Relaxed structures from a DFT study of N at the Σ5 (210)[001] symmetric tilt grain boundary in fcc Rh

They can include metastable forms and reference structures, such as a clean host or a free molecule. Learned potentials proposed many of the starting structures, and made any amorphous part.

A slab (NRh149, net moment 9.7 μB), relaxed in r2SCAN with the first 25 atoms held:
150
Lattice="9.5015 -4.2492 0 0 8.4984 0 0 0 37.74" pbc="T T F"
Rh 8.548 -3.457 17.471
Rh 2.847 0.792 17.471
Rh 6.647 0.792 17.471
Rh 0.946 5.041 17.471
Rh 4.747 5.041 17.471
Rh 6.647 -1.758 18.122
Rh 0.947 2.491 18.122
Rh 4.747 2.491 18.122
Rh 8.548 2.491 18.122
Rh 2.847 6.74 18.122
Rh 0.947 0.028 19.313
Rh 4.747 0.028 19.313
Rh 8.548 0.028 19.313
Rh 2.847 4.278 19.313
Rh 6.647 4.278 19.313
Rh 6.647 -1.56 20.485
Rh 0.947 2.688 20.485
Rh 4.747 2.688 20.485
Rh 8.548 2.688 20.485
Rh 2.847 6.938 20.485
Rh 8.548 -3.306 21.118
Rh 2.847 0.943 21.118
Rh 6.647 0.943 21.118
Rh 0.946 5.192 21.118
Rh 4.747 5.192 21.118
Rh 2.846 -0.076 6.493
Rh 6.646 -0.075 6.493
Rh 0.945 4.174 6.493
Rh 4.746 4.174 6.493
Rh 8.546 4.174 6.493
Rh 6.646 -2.635 7.255
Rh 0.945 1.614 7.255
Rh 4.746 1.614 7.255
Rh 8.546 1.614 7.255
Rh 2.845 5.863 7.255
Rh 4.745 -0.954 8.011
Rh 8.545 -0.954 8.011
Rh 2.845 3.295 8.011
Rh 6.645 3.295 8.011
Rh 0.944 7.544 8.011
Rh 8.546 -3.464 8.922
Rh 2.845 0.785 8.922
Rh 6.646 0.785 8.922
Rh 0.945 5.035 8.922
Rh 4.745 5.034 8.922
Rh 6.646 -1.754 9.775
Rh 0.945 2.495 9.775
Rh 4.745 2.495 9.775
Rh 8.546 2.495 9.775
Rh 2.845 6.744 9.775
Rh 0.945 -0.071 10.594
Rh 4.746 -0.071 10.594
Rh 8.547 -0.071 10.594
Rh 2.846 4.179 10.594
Rh 6.646 4.179 10.594
Rh 8.546 -2.624 11.458
Rh 2.845 1.626 11.458
Rh 6.646 1.626 11.458
Rh 0.945 5.875 11.458
Rh 4.746 5.875 11.458
Rh 2.846 -0.931 12.316
Rh 6.647 -0.931 12.316
Rh 0.946 3.318 12.316
Rh 4.747 3.318 12.316
Rh 8.547 3.318 12.316
Rh 0.946 0.76 13.127
Rh 4.746 0.76 13.126
Rh 8.547 0.76 13.127
Rh 2.846 5.009 13.126
Rh 6.647 5.009 13.126
Rh 4.747 -1.781 14.017
Rh 8.547 -1.781 14.017
Rh 2.846 2.468 14.017
Rh 6.647 2.468 14.017
Rh 0.946 6.717 14.017
Rh 2.847 -0.083 14.871
Rh 6.648 -0.083 14.871
Rh 0.947 4.167 14.872
Rh 4.748 4.167 14.871
Rh 8.548 4.167 14.872
Rh 6.647 -2.648 15.67
Rh 0.946 1.601 15.67
Rh 4.747 1.601 15.67
Rh 8.547 1.601 15.67
Rh 2.846 5.85 15.67
Rh 4.747 -0.913 16.567
Rh 8.548 -0.913 16.567
Rh 2.847 3.337 16.567
Rh 6.648 3.337 16.567
Rh 0.947 7.586 16.567
Rh 4.747 -0.755 22.034
Rh 8.548 -0.755 22.035
Rh 2.847 3.494 22.036
Rh 6.648 3.495 22.034
Rh 0.947 7.74 22.037
Rh 6.648 -2.474 22.906
Rh 0.946 1.772 22.905
Rh 4.747 1.776 22.906
Rh 8.548 1.776 22.909
Rh 2.847 6.025 22.909
Rh 2.847 0.09 23.71
Rh 6.646 0.091 23.711
Rh 0.947 4.34 23.722
Rh 4.75 4.341 23.711
Rh 8.548 4.34 23.711
Rh 4.742 -1.613 24.588
Rh 8.545 -1.611 24.587
Rh 2.848 2.638 24.586
Rh 6.652 2.636 24.588
Rh 0.946 6.886 24.595
Rh 0.947 0.949 25.45
Rh 4.747 0.94 25.446
Rh 6.648 5.189 25.446
Rh 8.544 0.938 25.456
Rh 2.849 5.186 25.456
Rh 2.839 -0.749 26.281
Rh 6.641 -0.745 26.274
Rh 0.946 3.496 26.262
Rh 4.752 3.504 26.274
Rh 8.554 3.5 26.282
Rh 8.531 -2.428 27.113
Rh 2.862 1.822 27.113
Rh 6.645 1.803 27.125
Rh 0.946 6.05 27.145
Rh 4.749 6.052 27.124
Rh 0.945 0.095 27.981
Rh 4.733 0.107 27.963
Rh 8.558 0.1 27.986
Rh 2.835 4.35 27.986
Rh 6.66 4.357 27.963
Rh 6.639 -1.605 28.809
Rh 4.753 2.645 28.809
Rh 8.52 2.62 28.814
Rh 2.873 6.869 28.814
Rh 0.946 2.698 28.885
Rh 6.616 0.92 29.697
Rh 0.945 5.142 29.741
Rh 4.776 5.169 29.697
Rh 8.488 -3.3 29.791
N 0.946 0.89 29.84
Rh 2.905 0.95 29.79
Rh 4.745 -0.765 30.497
Rh 8.444 -0.709 30.509
Rh 2.949 3.541 30.509
Rh 6.647 3.484 30.497
Rh 0.945 7.597 30.613
Rh 6.599 -2.427 31.275
Rh 4.795 1.823 31.276
Rh 8.503 1.78 31.266
Rh 2.89 6.029 31.265
